Relaxed structures from a DFT study of CH3N(CH)N adsorbed on Pt(111)

They can include metastable forms and reference structures, such as a clean host or a free molecule. Learned potentials proposed many of the starting structures, and made any amorphous part.

A slab (C2H4N2Pt76), relaxed in rev-vdW-DF2 with the first 38 atoms held:
84
Lattice="12.1874 0 0 -6.0937 10.5546 0 0 0 25" pbc="T T F"
Pt 0 0 6
Pt 4.811 0.555 6
Pt 9.622 1.111 6
Pt 2.245 1.667 6
Pt 7.056 2.222 6
Pt -0.321 2.777 6
Pt 4.49 3.333 6
Pt 9.301 3.889 6
Pt 1.924 4.444 6
Pt 6.735 5 6
Pt -0.641 5.555 6
Pt 4.169 6.111 6
Pt -3.207 6.666 6
Pt 1.604 7.222 6
Pt 6.414 7.777 6
Pt -0.962 8.333 6
Pt 3.849 8.888 6
Pt -3.528 9.444 6
Pt 1.283 9.999 6
Pt 3.207 0.37 8.283
Pt 8.018 0.926 8.283
Pt 0.641 1.481 8.283
Pt 5.452 2.037 8.283
Pt 10.263 2.592 8.283
Pt 2.886 3.148 8.283
Pt 7.697 3.703 8.283
Pt 0.321 4.259 8.283
Pt 5.132 4.814 8.283
Pt -2.245 5.37 8.283
Pt 2.566 5.925 8.283
Pt 7.377 6.481 8.283
Pt 0 7.036 8.283
Pt 4.811 7.592 8.283
Pt -2.566 8.147 8.283
Pt 2.245 8.703 8.283
Pt -5.132 9.258 8.283
Pt -0.321 9.814 8.283
Pt 4.49 10.369 8.283
Pt 1.614 0.181 10.536
Pt 6.416 0.742 10.532
Pt 11.229 1.284 10.527
Pt 3.87 1.861 10.542
Pt 8.66 2.394 10.529
Pt 1.296 2.958 10.536
Pt -1.271 4.068 10.526
Pt 3.543 4.629 10.534
Pt 0.958 5.735 10.534
Pt 3.208 7.396 10.537
Pt 0.625 8.502 10.538
Pt -1.924 9.623 10.536
Pt 2.888 10.17 10.524
Pt 6.12 3.556 10.59
Pt 8.343 5.184 10.564
Pt 5.793 6.3 10.595
Pt -1.645 6.841 10.589
Pt -4.176 7.949 10.597
Pt 5.472 9.044 10.574
Pt 0.013 0.045 12.819
Pt 4.83 0.548 12.832
Pt 9.636 1.084 12.83
Pt 2.274 1.675 12.83
Pt 7.072 2.182 12.839
Pt -0.284 2.771 12.83
Pt 4.519 3.337 12.844
Pt 9.37 3.804 12.787
Pt 1.947 4.438 12.828
Pt -0.601 5.531 12.839
Pt 4.16 6.094 12.823
Pt 1.601 7.217 12.833
Pt -0.963 8.313 12.845
Pt 3.81 8.899 12.82
Pt -3.496 9.464 12.822
Pt 1.281 9.984 12.823
Pt 6.371 7.846 12.942
Pt 6.789 4.942 12.983
Pt -3.157 6.61 12.981
C 7.88 5.817 14.495
N 6.476 7.72 14.87
H 8.405 5.105 15.144
N 7.184 6.766 15.317
C 7.304 6.633 16.78
H 6.91 5.652 17.078
H -3.824 6.711 17.058
H 6.722 7.439 17.237

A slab (C2H4N2Pt76), relaxed in rev-vdW-DF2 with the first 38 atoms held:
84
Lattice="12.1874 0 0 -6.0937 10.5546 0 0 0 25" pbc="T T F"
Pt 0 0 6
Pt 4.811 0.555 6
Pt 9.622 1.111 6
Pt 2.245 1.667 6
Pt 7.056 2.222 6
Pt -0.321 2.777 6
Pt 4.49 3.333 6
Pt 9.301 3.889 6
Pt 1.924 4.444 6
Pt 6.735 5 6
Pt -0.641 5.555 6
Pt 4.169 6.111 6
Pt -3.207 6.666 6
Pt 1.604 7.222 6
Pt 6.414 7.777 6
Pt -0.962 8.333 6
Pt 3.849 8.888 6
Pt -3.528 9.444 6
Pt 1.283 9.999 6
Pt 3.207 0.37 8.283
Pt 8.018 0.926 8.283
Pt 0.641 1.481 8.283
Pt 5.452 2.037 8.283
Pt 10.263 2.592 8.283
Pt 2.886 3.148 8.283
Pt 7.697 3.703 8.283
Pt 0.321 4.259 8.283
Pt 5.132 4.814 8.283
Pt -2.245 5.37 8.283
Pt 2.566 5.925 8.283
Pt 7.377 6.481 8.283
Pt 0 7.036 8.283
Pt 4.811 7.592 8.283
Pt -2.566 8.147 8.283
Pt 2.245 8.703 8.283
Pt -5.132 9.258 8.283
Pt -0.321 9.814 8.283
Pt 4.49 10.369 8.283
Pt 6.429 0.744 10.528
Pt 11.255 1.283 10.538
Pt 3.847 1.864 10.526
Pt 8.676 2.408 10.526
Pt 1.288 2.959 10.533
Pt 6.102 3.526 10.53
Pt -1.273 4.072 10.539
Pt 3.521 4.644 10.534
Pt 0.953 5.749 10.536
Pt 5.774 6.303 10.539
Pt 3.189 7.418 10.539
Pt 5.462 9.069 10.538
Pt 2.893 10.18 10.529
Pt 1.637 0.144 10.598
Pt 8.354 5.202 10.563
Pt -1.615 6.859 10.597
Pt -4.151 7.955 10.595
Pt 0.596 8.515 10.599
Pt -1.922 9.63 10.551
Pt 4.864 0.671 12.78
Pt 9.654 1.115 12.825
Pt 2.257 1.729 12.838
Pt 7.089 2.252 12.829
Pt -0.3 2.785 12.838
Pt 4.489 3.385 12.827
Pt 9.327 3.845 12.825
Pt 1.932 4.474 12.835
Pt 6.707 4.992 12.825
Pt -0.608 5.556 12.83
Pt 4.164 6.141 12.831
Pt 1.611 7.244 12.848
Pt 6.399 7.802 12.83
Pt 3.862 8.912 12.837
Pt 1.333 10.038 12.836
Pt 0.023 0.016 12.851
Pt -3.239 6.571 12.936
Pt -0.916 8.419 12.96
Pt -3.494 9.531 12.959
N -2.2 8.989 14.44
C -3.124 6.839 14.84
N -2.639 7.968 15.301
H -3.436 6.108 15.594
C -2.489 8.318 16.713
H -1.427 8.503 16.92
H -3.063 9.232 16.912
H -2.861 7.492 17.329

A slab (C2H4N2Pt76), relaxed in rev-vdW-DF2 with the first 38 atoms held:
84
Lattice="12.1874 0 0 -6.0937 10.5546 0 0 0 25" pbc="T T F"
Pt 0 0 6
Pt 4.811 0.555 6
Pt 9.622 1.111 6
Pt 2.245 1.667 6
Pt 7.056 2.222 6
Pt -0.321 2.777 6
Pt 4.49 3.333 6
Pt 9.301 3.889 6
Pt 1.924 4.444 6
Pt 6.735 5 6
Pt -0.641 5.555 6
Pt 4.169 6.111 6
Pt -3.207 6.666 6
Pt 1.604 7.222 6
Pt 6.414 7.777 6
Pt -0.962 8.333 6
Pt 3.849 8.888 6
Pt -3.528 9.444 6
Pt 1.283 9.999 6
Pt 3.207 0.37 8.283
Pt 8.018 0.926 8.283
Pt 0.641 1.481 8.283
Pt 5.452 2.037 8.283
Pt 10.263 2.592 8.283
Pt 2.886 3.148 8.283
Pt 7.697 3.703 8.283
Pt 0.321 4.259 8.283
Pt 5.132 4.814 8.283
Pt -2.245 5.37 8.283
Pt 2.566 5.925 8.283
Pt 7.377 6.481 8.283
Pt 0 7.036 8.283
Pt 4.811 7.592 8.283
Pt -2.566 8.147 8.283
Pt 2.245 8.703 8.283
Pt -5.132 9.258 8.283
Pt -0.321 9.814 8.283
Pt 4.49 10.369 8.283
Pt 1.603 0.189 10.542
Pt 6.412 0.751 10.539
Pt 3.829 1.864 10.54
Pt 6.093 3.521 10.543
Pt 3.517 4.633 10.528
Pt 5.798 6.285 10.539
Pt 3.219 7.401 10.527
Pt -4.15 7.949 10.53
Pt 0.642 8.523 10.54
Pt 5.468 9.07 10.536
Pt -1.928 9.636 10.527
Pt 2.889 10.176 10.516
Pt 11.235 1.303 10.552
Pt 8.664 2.415 10.551
Pt 1.246 2.964 10.591
Pt -1.281 4.072 10.582
Pt 8.368 5.152 10.593
Pt 0.94 5.743 10.583
Pt -1.584 6.835 10.584
Pt 4.806 0.593 12.828
Pt 9.603 1.056 12.778
Pt 2.241 1.689 12.849
Pt 7.053 2.236 12.837
Pt 4.51 3.352 12.834
Pt 1.982 4.46 12.831
Pt 4.2 6.125 12.827
Pt -3.225 6.714 12.836
Pt 1.662 7.271 12.819
Pt 6.428 7.788 12.835
Pt -0.964 8.418 12.823
Pt 3.879 8.892 12.826
Pt -3.526 9.474 12.833
Pt 1.285 10.021 12.831
Pt -6.083 10.553 12.838
Pt 6.759 5.011 12.851
Pt -0.589 5.674 12.944
Pt -0.31 2.793 12.969
Pt 9.315 3.9 12.97
C -1.594 3.332 14.486
N -0.66 5.508 14.87
H 10.24 2.518 15.131
N -1.132 4.412 15.312
C -1.207 4.247 16.775
H -0.6 3.379 17.064
H -2.255 4.083 17.059
H -0.82 5.161 17.234
